Relaxed surfaces of HfMoGe (Pnma)

Miller indices refer to the conventional cell with roughly a = 7.0 Å, b = 3.5 Å, c = 8.3 Å. A slab's termination, or an adsorbate's site, needn't be the most stable one. Unless it was free, the lattice is the bulk crystal's, which may come from another functional.

A (101) slab (8 Ge, 8 Hf and 8 Mo atoms), relaxed in r2SCAN:
24
Lattice="3.5354 0 0 0 10.849 0 0 0 24.4732" pbc="T T F"
Ge 0.884 8.276 7.418
Hf 2.652 10.331 7.772
Hf 0.884 5.491 8.195
Mo 2.652 3.084 8.638
Ge 0.884 1.221 8.813
Mo 2.652 7.577 9.211
Mo 0.884 9.61 9.915
Ge 2.652 5.18 10.247
Mo 0.884 3.339 10.519
Hf 2.652 0.854 11.047
Hf 0.884 6.72 11.58
Ge 2.652 8.846 11.631
Ge 0.884 2.003 12.842
Hf 2.652 4.129 12.893
Hf 0.884 9.995 13.426
Mo 2.652 7.51 13.954
Ge 0.884 5.669 14.227
Mo 2.652 1.239 14.558
Mo 0.884 3.272 15.263
Ge 2.652 9.628 15.66
Mo 0.884 7.765 15.836
Hf 2.652 5.358 16.278
Hf 0.884 0.518 16.701
Ge 2.652 2.573 17.056

A (101) slab with F added as an adsorbate (1 F, 16 Ge, 16 Hf and 16 Mo atoms), relaxed in r2SCAN with the first 24 atoms held:
49
Lattice="7.0707 0 0 0 10.849 0 0 0 24.4732" pbc="T T F"
Ge 0.884 8.276 6.168
Ge 4.419 8.276 6.168
Hf 2.652 10.331 6.522
Hf 6.187 10.331 6.522
Hf 0.884 5.491 6.945
Hf 4.419 5.491 6.945
Mo 2.652 3.084 7.388
Mo 6.187 3.084 7.388
Ge 0.884 1.221 7.563
Ge 4.419 1.221 7.563
Mo 2.652 7.577 7.961
Mo 6.187 7.577 7.961
Mo 0.884 9.61 8.665
Mo 4.419 9.61 8.665
Ge 2.652 5.18 8.997
Ge 6.187 5.18 8.997
Mo 0.884 3.339 9.269
Mo 4.419 3.339 9.269
Hf 2.652 0.854 9.797
Hf 6.187 0.854 9.797
Hf 0.884 6.72 10.33
Hf 4.419 6.72 10.33
Ge 2.652 8.846 10.381
Ge 6.187 8.846 10.381
Ge 0.884 1.992 11.592
Ge 4.419 2.013 11.576
Hf 2.645 4.13 11.642
Hf 6.194 4.13 11.642
Hf 0.884 10.014 12.176
Hf 4.419 10.001 12.178
Mo 2.646 7.511 12.707
Mo 6.193 7.511 12.707
Ge 0.884 5.664 12.987
Ge 4.419 5.671 12.979
Mo 2.669 1.251 13.282
Mo 6.169 1.251 13.282
Mo 0.884 3.243 14.005
Mo 4.419 3.258 14
Ge 2.628 9.653 14.397
Ge 6.21 9.654 14.398
Mo 0.884 7.754 14.596
Mo 4.419 7.784 14.573
Hf 2.656 5.351 15.034
Hf 6.182 5.351 15.034
Hf 4.419 0.522 15.426
Hf 0.884 0.411 15.781
Ge 2.633 2.559 15.785
Ge 6.206 2.558 15.784
F 0.893 10.659 17.589

A (101) slab with F added as an adsorbate (1 F, 16 Ge, 16 Hf and 16 Mo atoms), relaxed in r2SCAN with the first 24 atoms held:
49
Lattice="7.0707 0 0 0 10.849 0 0 0 24.4732" pbc="T T F"
Ge 0.884 8.276 6.168
Ge 4.419 8.276 6.168
Hf 2.652 10.331 6.522
Hf 6.187 10.331 6.522
Hf 0.884 5.491 6.945
Hf 4.419 5.491 6.945
Mo 2.652 3.084 7.388
Mo 6.187 3.084 7.388
Ge 0.884 1.221 7.563
Ge 4.419 1.221 7.563
Mo 2.652 7.577 7.961
Mo 6.187 7.577 7.961
Mo 0.884 9.61 8.665
Mo 4.419 9.61 8.665
Ge 2.652 5.18 8.997
Ge 6.187 5.18 8.997
Mo 0.884 3.339 9.269
Mo 4.419 3.339 9.269
Hf 2.652 0.854 9.797
Hf 6.187 0.854 9.797
Hf 0.884 6.72 10.33
Hf 4.419 6.72 10.33
Ge 2.652 8.846 10.381
Ge 6.187 8.846 10.381
Ge 0.884 2.001 11.58
Ge 4.419 2.019 11.585
Hf 2.654 4.148 11.655
Hf 6.185 4.148 11.655
Hf 0.884 9.979 12.2
Hf 4.419 10.011 12.156
Mo 2.7 7.511 12.697
Mo 6.139 7.511 12.698
Ge 0.884 5.691 12.98
Ge 4.42 5.644 13.061
Mo 2.658 1.252 13.295
Mo 6.181 1.252 13.294
Mo 0.884 3.267 13.959
Mo 4.419 3.264 14.023
Ge 2.69 9.666 14.409
Ge 6.148 9.666 14.409
Mo 0.884 7.868 14.46
Mo 4.419 7.771 14.604
Hf 2.551 5.389 15.13
Hf 6.289 5.389 15.131
Hf 0.884 0.504 15.432
Hf 4.419 0.55 15.478
Ge 2.627 2.576 15.781
Ge 6.211 2.576 15.781
F 0.883 5.678 16.503

A (101) slab with F added as an adsorbate (1 F, 16 Ge, 16 Hf and 16 Mo atoms), relaxed in r2SCAN with the first 24 atoms held:
49
Lattice="7.0707 0 0 0 10.849 0 0 0 24.4732" pbc="T T F"
Ge 0.884 8.276 6.168
Ge 4.419 8.276 6.168
Hf 2.652 10.331 6.522
Hf 6.187 10.331 6.522
Hf 0.884 5.491 6.945
Hf 4.419 5.491 6.945
Mo 2.652 3.084 7.388
Mo 6.187 3.084 7.388
Ge 0.884 1.221 7.563
Ge 4.419 1.221 7.563
Mo 2.652 7.577 7.961
Mo 6.187 7.577 7.961
Mo 0.884 9.61 8.665
Mo 4.419 9.61 8.665
Ge 2.652 5.18 8.997
Ge 6.187 5.18 8.997
Mo 0.884 3.339 9.269
Mo 4.419 3.339 9.269
Hf 2.652 0.854 9.797
Hf 6.187 0.854 9.797
Hf 0.884 6.72 10.33
Hf 4.419 6.72 10.33
Ge 2.652 8.846 10.381
Ge 6.187 8.846 10.381
Ge 0.895 1.996 11.595
Ge 4.408 1.996 11.595
Hf 2.652 4.133 11.647
Hf 6.187 4.119 11.643
Hf 0.858 10.016 12.162
Hf 4.445 10.016 12.162
Mo 2.652 7.484 12.673
Mo 6.187 7.533 12.712
Ge 0.87 5.671 12.982
Ge 4.433 5.671 12.982
Mo 6.187 1.251 13.294
Mo 2.652 1.257 13.356
Mo 0.844 3.256 14.005
Mo 4.459 3.256 14.005
Ge 2.652 9.599 14.242
Ge 6.187 9.702 14.485
Mo 0.869 7.783 14.585
Mo 4.434 7.783 14.585
Hf 6.187 5.337 15.049
Hf 2.652 5.402 15.01
Hf 1.03 0.473 15.627
Hf 4.273 0.473 15.627
Ge 6.187 2.486 15.815
Ge 2.652 2.725 15.789
F 2.652 10.732 16.936
